Relaxed surfaces of MgOLi (P-3m1)

Miller indices refer to the conventional cell with roughly a = 3.3 Å, c = 8.5 Å. A slab's termination, or an adsorbate's site, needn't be the most stable one. Unless it was free, the lattice is the bulk crystal's, which may come from another functional.

A (0001) slab (4 Li, 4 Mg and 4 O atoms), relaxed in r2SCAN with the first 6 atoms held:
12
Lattice="3.4542 0 0 -1.7271 2.9914 0 0 0 28.6939" pbc="T T F"
O 1.727 0.997 11.187
Mg 0 1.994 11.237
Mg 1.727 0.997 13.299
O 0 1.994 13.349
Li 0 1.994 15.345
Li 1.727 0.997 17.376
Li 0 1.994 7.043
Li 1.727 0.997 9.188
O 1.727 0.997 19.348
Mg 0 1.994 19.437
Mg 1.727 0.997 21.488
O 0 1.994 21.518

A (0001) slab (4 Li, 4 Mg and 4 O atoms), relaxed in r2SCAN:
12
Lattice="3.4542 0 0 -1.7271 2.9914 0 0 0 28.6576" pbc="T T F"
Li 1.727 0.997 7.092
O 1.727 0.997 9.184
Mg 0 1.994 9.198
Mg 1.727 0.997 11.264
O 0 1.994 11.347
Li 0 1.994 13.312
Li 1.727 0.997 15.346
O 1.727 0.997 17.311
Mg 0 1.994 17.393
Mg 1.727 0.997 19.46
O 0 1.994 19.474
Li 0 1.994 21.565
